Relaxed structures from a DFT study of these cases:
- an O vacancy with added H near the interface of Si4O5N2 on Si(001)
- an O vacancy near the interface of Si4O5N2 on Si(001)

They can include metastable forms and reference structures, such as a clean host or a free molecule. Learned potentials proposed many of the starting structures, and made any amorphous part.

A periodic cell (H7N22O53Si154, charge -1), relaxed in HSE06:
236
Lattice="11.5491 0 0 0 11.5491 0 -0.5436 -0.5228 28.8671" pbc="T T T"
O 10.904 7.294 0.155
O 0.389 11.345 0.32
O 3.301 11.314 0.343
Si 10.296 11.417 0.514
Si 2.193 3.56 0.644
Si 9.293 3.839 0.593
O 5.155 6.026 0.614
Si 4.942 11.247 0.633
Si 4.576 7.534 0.675
Si 5.184 3.293 0.825
Si 9.465 7.446 0.997
Si 2.276 7.575 1.04
Si 1.842 11.344 1.133
Si 9.567 1.784 1.831
O 5.561 8.071 1.852
Si 1.797 5.51 2.039
Si 9.555 9.572 1.971
Si 5.484 1.46 2.131
Si 5.467 5.233 2.055
Si 1.843 1.827 2.23
Si 9.368 5.519 2.239
Si 5.536 9.66 2.3
Si 1.819 9.415 2.392
Si 7.585 1.71 3.271
Si 11.363 1.85 3.421
Si 11.402 5.545 3.434
Si 7.387 5.595 3.437
Si 7.62 9.643 3.401
Si 3.649 5.547 3.523
Si 11.341 9.44 3.523
Si 3.701 1.716 3.633
Si 3.692 9.556 3.75
Si 7.504 3.634 4.747
Si 7.503 7.6 4.718
Si 7.591 -0.076 4.828
Si 11.364 7.482 4.818
Si 11.376 11.434 4.786
Si 3.711 3.67 4.928
Si 11.386 3.69 4.87
Si 3.705 7.501 4.884
Si 3.651 11.439 5.058
Si 9.417 7.511 6.142
Si 1.756 3.666 6.246
Si 5.656 3.651 6.232
Si 9.424 3.68 6.174
Si 1.743 7.516 6.194
Si 5.648 7.54 6.197
Si 5.668 11.411 6.23
Si 9.493 11.425 6.194
Si 1.678 11.418 6.259
Si 9.433 5.611 7.549
Si 1.724 9.457 7.539
Si 9.465 9.457 7.509
Si 5.644 1.744 7.612
Si 1.738 1.761 7.62
Si 9.475 1.768 7.576
Si 1.76 5.611 7.587
Si 5.663 5.609 7.564
Si 5.631 9.465 7.56
Si 3.692 1.731 8.932
Si 3.713 5.615 8.926
Si 11.37 5.614 8.934
Si 3.663 9.475 8.878
Si 7.562 9.46 8.906
Si 11.376 9.463 8.908
Si 7.566 1.722 8.952
Si -0.167 1.757 8.969
Si 7.551 5.607 8.96
Si -0.151 -0.188 10.318
Si 7.559 3.648 10.273
Si -0.151 3.677 10.298
Si 3.702 3.658 10.268
Si -0.149 7.568 10.283
Si 3.678 7.578 10.264
Si 7.558 7.563 10.287
Si 7.558 11.345 10.327
Si 3.676 11.356 10.294
Si 1.788 3.649 11.647
Si 5.635 3.643 11.609
Si 9.469 3.628 11.626
Si 5.608 7.633 11.611
Si 9.489 7.584 11.639
Si 1.781 -0.202 11.7
Si 5.594 -0.209 11.658
Si 9.489 -0.201 11.699
Si 1.77 7.535 11.672
Si 5.579 5.649 12.815
Si 9.538 5.599 12.857
Si 5.596 1.714 12.993
Si 9.471 1.731 13.044
Si 1.789 5.568 12.991
Si 1.764 1.735 13.054
Si 1.82 9.435 13.104
Si 5.626 9.488 13.128
Si 9.495 9.453 13.113
Si 7.552 5.767 14.015
Si -0.17 5.465 14.301
Si 3.759 5.626 14.287
Si -0.169 1.685 14.436
Si 7.508 1.713 14.363
Si 3.709 1.758 14.404
Si -0.109 9.342 14.468
Si 7.576 9.605 14.518
Si 3.724 9.396 14.555
Si 7.37 3.853 15.259
Si 7.572 7.524 15.581
Si 3.678 3.736 15.696
Si 0.041 7.315 15.688
Si -0.167 -0.259 15.812
Si 3.716 -0.133 15.812
Si -0.227 3.594 15.815
Si 3.717 7.377 15.862
Si 7.629 -0.012 16.046
Si 9.103 3.865 16.726
Si 5.66 4.436 16.76
Si 9.546 7.093 16.769
Si 5.791 6.788 16.91
H 1.732 1.659 17.018
Si 1.779 4.313 16.967
Si 1.74 0.162 17.062
Si 1.831 6.692 17.134
Si 5.568 -0.009 17.284
N 9.282 5.436 17.399
Si 9.688 -0.029 17.471
O 8.325 2.76 17.749
O 5.335 10.15 18.18
O 6.075 3.961 18.317
N 5.654 1.372 18.405
N 9.744 7.639 18.436
H 0.768 8.585 18.42
O 9.446 10.246 18.45
O 10.252 1.122 18.536
O 2.022 3.67 18.482
O 6.277 6.972 18.48
Si 6.923 2.605 18.572
Si 9.654 6.006 18.94
Si 1.824 0.044 19.429
O 3.231 8.8 19.353
Si 9.365 8.961 19.425
O 11.061 5.411 19.462
Si 4.344 9.984 19.474
N 3.553 -0.023 19.588
Si 1.615 8.562 19.607
Si 4.543 1.379 19.767
Si 7.112 7.066 19.861
Si 10.853 1.392 20.037
N 1.026 1.578 19.974
Si 1.933 3.113 19.991
N 7.773 8.67 20.012
O 7.424 2.301 20.074
N 8.446 5.923 20.126
N 1.211 10.182 20.257
O 1.245 7.21 20.543
N 3.482 2.577 20.562
Si 0.422 5.773 20.749
O 5.321 9.66 20.734
O 7.48 -0.318 20.812
O 10.357 9.128 20.754
O 10.133 2.581 20.883
O 1.359 4.404 20.907
H 6.113 6.851 20.913
O 10.542 0.107 20.96
Si 6.923 9.729 21.033
Si 7.035 1.193 21.21
Si -0.164 10.316 21.247
N 5.359 1.212 21.325
Si 9.003 5.666 21.723
Si 3.869 1.651 22.049
N 10.744 5.919 22.01
H 2.89 0.56 22.071
Si 9.245 2.691 22.255
O 8.632 4.182 22.254
O 7.99 1.667 22.425
O 8.076 6.707 22.556
O 7.203 9.262 22.576
O 0.371 10.455 22.781
Si 7.182 7.816 23.3
O 5.605 7.398 23.38
O 3.951 2.059 23.633
O 10.158 2.416 23.558
H 1.318 4.843 23.688
Si 10.953 6.196 23.699
O 10.8 7.776 24.081
Si 0.966 10.939 24.223
H 7.064 4.41 24.328
N 0.84 5.48 24.309
O 2.486 -0.03 24.361
O 9.641 5.574 24.444
O 3.21 8.091 24.357
Si 4.688 7.508 24.703
O 0.061 0.606 24.767
Si 3.573 1.06 24.897
N 7.806 7.77 24.902
Si 10.445 1.692 24.969
N 7.105 4.974 25.164
N 0.874 9.51 25.16
Si 8.376 6.117 25.298
O 4.888 0.268 25.421
O 4.593 6.03 25.397
Si 10.901 8.776 25.354
O 9.775 9.926 25.457
O 9.168 0.928 25.61
Si 2.184 8.512 25.561
N 5.36 8.62 25.831
O 10.898 2.834 26.003
Si 1.335 5.56 25.96
Si 7.041 8.84 26.03
N 7.252 10.56 26.035
O 3.039 1.978 26.118
Si 5.738 5.154 26.173
O 1.797 7.085 26.227
Si 8.88 11.025 26.259
O 2.468 4.484 26.39
Si 5.903 -0.08 26.653
O 10.88 7.932 26.728
O 2.952 9.375 26.677
N 5.099 3.686 26.799
N 8.867 6.183 26.923
Si 3.401 3.306 27.006
N -0.005 5.273 27.006
Si 4.445 9.097 27.189
O 6.45 1.299 27.301
Si -0.418 3.644 27.367
O 6.301 6.03 27.429
Si 10.452 6.528 27.418
O 7.442 8.386 27.544
Si 6.071 2.756 27.932
Si 7.63 6.806 27.937
N 5.087 10.537 27.89
O 9.213 11.022 27.852
O 0.716 2.851 28.189
O 4.37 7.893 28.245
O 9.904 3.646 28.386
O 7.443 3.408 28.479
H 1.215 7.28 28.55
N 3.186 2.997 28.721

A periodic cell (H7N22O53Si154, net moment 1 μB), relaxed in HSE06:
236
Lattice="11.5491 0 0 0 11.5491 0 -0.5436 -0.5228 28.8671" pbc="T T T"
O 10.905 7.292 0.155
O 0.387 11.349 0.32
O 3.298 11.318 0.34
Si 10.295 11.417 0.511
Si 2.193 3.56 0.645
Si 9.292 3.836 0.587
O 5.15 6.029 0.611
Si 4.938 11.248 0.63
Si 4.571 7.536 0.675
Si 5.183 3.292 0.824
Si 9.466 7.445 0.996
Si 2.271 7.58 1.038
Si 1.84 11.348 1.131
Si 9.562 1.785 1.827
O 5.55 8.073 1.858
Si 1.792 5.515 2.035
Si 9.55 9.574 1.966
Si 5.479 1.461 2.131
Si 5.463 5.235 2.05
Si 1.838 1.829 2.231
Si 9.367 5.518 2.234
Si 5.529 9.664 2.298
Si 1.814 9.421 2.39
Si 7.579 1.716 3.266
Si 11.356 1.857 3.417
Si 7.384 5.601 3.43
Si 11.397 5.552 3.431
Si 7.615 9.649 3.395
Si 3.643 5.555 3.518
Si 11.334 9.449 3.521
Si 3.696 1.723 3.632
Si 3.685 9.565 3.749
Si 7.496 3.642 4.74
Si 7.495 7.607 4.71
Si 7.582 -0.068 4.823
Si 11.354 7.491 4.815
Si 11.365 11.444 4.785
Si 3.701 3.68 4.923
Si 11.377 3.699 4.865
Si 3.697 7.51 4.879
Si 3.642 11.449 5.057
Si 9.406 7.525 6.137
Si 9.48 -0.111 6.193
Si 1.747 3.678 6.24
Si 5.646 3.664 6.224
Si 9.414 3.693 6.167
Si 1.734 7.528 6.188
Si 5.64 7.551 6.189
Si 5.659 11.423 6.226
Si 1.667 11.431 6.256
Si 9.421 5.623 7.541
Si 1.712 9.469 7.534
Si 9.449 9.472 7.506
Si 1.726 1.776 7.616
Si 5.632 1.761 7.604
Si 9.459 1.785 7.573
Si 1.748 5.624 7.579
Si 5.652 5.622 7.555
Si 5.62 9.477 7.554
Si 3.682 1.749 8.925
Si 3.701 5.629 8.916
Si 11.357 5.628 8.924
Si 3.651 9.491 8.869
Si 7.546 9.48 8.905
Si 11.362 9.479 8.901
Si 7.547 1.748 8.95
Si 11.368 1.774 8.962
Si 7.538 5.624 8.951
Si -0.168 -0.171 10.309
Si 3.664 -0.176 10.284
Si 7.537 -0.177 10.321
Si -0.167 3.695 10.292
Si 3.69 3.676 10.262
Si 7.536 3.675 10.276
Si -0.166 7.582 10.271
Si 3.665 7.593 10.253
Si 7.54 7.578 10.28
Si 9.452 3.647 11.62
Si 1.774 3.665 11.636
Si 5.61 3.672 11.62
Si 9.473 7.602 11.629
Si 5.59 7.654 11.604
Si 1.767 -0.178 11.686
Si 5.574 -0.179 11.655
Si 9.469 -0.173 11.686
Si 1.754 7.555 11.654
Si 5.557 5.683 12.831
Si 9.507 5.618 12.851
Si 5.576 1.74 12.999
Si 1.748 1.755 13.046
Si 9.453 1.753 13.04
Si 1.768 5.59 12.972
Si 1.808 9.454 13.081
Si 5.619 9.51 13.113
Si 9.465 9.478 13.088
Si 7.532 5.782 14.029
Si -0.19 5.464 14.279
Si 3.719 5.657 14.296
Si -0.181 1.704 14.427
Si 7.493 1.724 14.362
Si 3.683 1.786 14.407
Si -0.132 9.404 14.421
Si 3.712 9.445 14.53
Si 7.562 9.623 14.512
Si 7.344 3.861 15.262
Si -0.074 7.372 15.61
Si 7.546 7.546 15.585
Si 3.65 3.77 15.709
Si -0.183 -0.235 15.802
Si 3.713 -0.107 15.808
Si -0.265 3.605 15.816
Si 3.755 7.448 15.864
Si 7.626 -0.005 16.039
Si 9.069 3.867 16.735
Si 5.639 4.438 16.775
Si 9.499 7.09 16.787
Si 1.768 6.697 16.892
Si 5.794 6.787 16.936
Si 1.733 0.16 17.044
H 1.72 1.659 17.039
Si 1.734 4.277 17.004
Si 5.574 -0.015 17.271
N 9.272 5.436 17.406
Si 9.68 -0.038 17.467
O 8.301 2.76 17.752
O 5.361 10.122 18.142
O 6.046 3.947 18.323
N 5.647 1.35 18.407
N 9.785 7.628 18.434
O 9.476 10.228 18.441
O 10.239 1.124 18.517
O 1.997 3.682 18.517
O 6.278 6.964 18.497
Si 6.904 2.595 18.583
Si 9.677 5.996 18.948
Si 1.83 -0.047 19.393
O 3.33 8.726 19.416
Si 9.384 8.945 19.424
O 11.079 5.376 19.456
Si 4.413 9.954 19.462
N 3.56 -0.086 19.573
Si 4.538 1.329 19.771
N 1.034 1.506 19.946
Si 7.128 7.061 19.876
Si 10.857 1.36 20.018
Si 1.925 3.044 20.007
N 7.79 8.663 19.996
O 7.41 2.301 20.081
N 8.463 5.921 20.125
N 1.197 10.06 20.199
O 1.305 7.082 20.495
Si 2.093 8.557 20.501
N 3.48 2.524 20.558
O 5.379 9.681 20.733
O 7.528 -0.317 20.805
Si 0.426 5.695 20.77
O 10.338 9.088 20.776
O 10.553 0.052 20.905
O 10.145 2.538 20.883
O 1.331 4.309 20.936
H 6.127 6.849 20.925
Si 6.977 9.731 21.039
Si 7.044 1.181 21.214
Si -0.167 10.268 21.225
N 5.365 1.167 21.32
Si 9.008 5.654 21.729
H 2.645 8.618 21.858
N 10.751 5.894 22.012
H 2.908 0.509 22.068
Si 3.879 1.608 22.054
O 8.637 4.163 22.232
Si 9.253 2.675 22.255
O 7.994 1.658 22.428
O 8.079 6.698 22.55
O 7.25 9.256 22.576
O 0.408 10.433 22.741
Si 7.197 7.811 23.307
O 5.615 7.412 23.375
O 3.952 2.035 23.627
O 10.166 2.416 23.556
H 1.247 4.741 23.73
Si 10.956 6.18 23.706
O 10.806 7.761 24.073
Si 0.975 10.921 24.206
H 7.066 4.393 24.331
N 0.847 5.468 24.306
O 2.491 -0.045 24.356
O 9.635 5.561 24.435
O 3.219 8.085 24.358
O 0.057 0.587 24.725
Si 4.697 7.506 24.704
Si 3.576 1.045 24.902
N 7.813 7.759 24.907
Si 10.454 1.681 24.963
N 0.876 9.496 25.142
N 7.107 4.962 25.164
Si 8.376 6.102 25.303
Si 10.902 8.764 25.35
O 4.892 0.257 25.42
O 4.6 6.024 25.387
O 9.779 9.917 25.449
O 9.178 0.92 25.604
Si 2.188 8.504 25.558
N 5.366 8.615 25.834
O 10.924 2.817 25.996
Si 1.337 5.551 25.961
Si 7.046 8.833 26.035
N 7.257 10.553 26.034
O 3.04 1.969 26.115
Si 5.738 5.146 26.171
O 1.794 7.077 26.218
Si 8.885 11.017 26.256
O 2.468 4.473 26.385
Si 5.909 -0.086 26.655
O 10.88 7.92 26.721
O 2.951 9.369 26.672
N 5.098 3.679 26.798
N 8.869 6.169 26.926
Si 3.401 3.297 27.006
N -0.003 5.262 27.008
Si 4.446 9.095 27.189
O 6.453 1.295 27.3
Si -0.415 3.632 27.364
O 6.301 6.026 27.424
Si 10.454 6.519 27.42
O 7.45 8.379 27.545
O 9.218 11.018 27.846
Si 6.07 2.751 27.931
Si 7.631 6.797 27.938
N 5.087 10.535 27.889
O 0.714 2.842 28.194
O 4.37 7.892 28.245
O 9.896 3.628 28.369
O 7.437 3.41 28.482
H 1.211 7.287 28.547
N 3.184 2.994 28.72
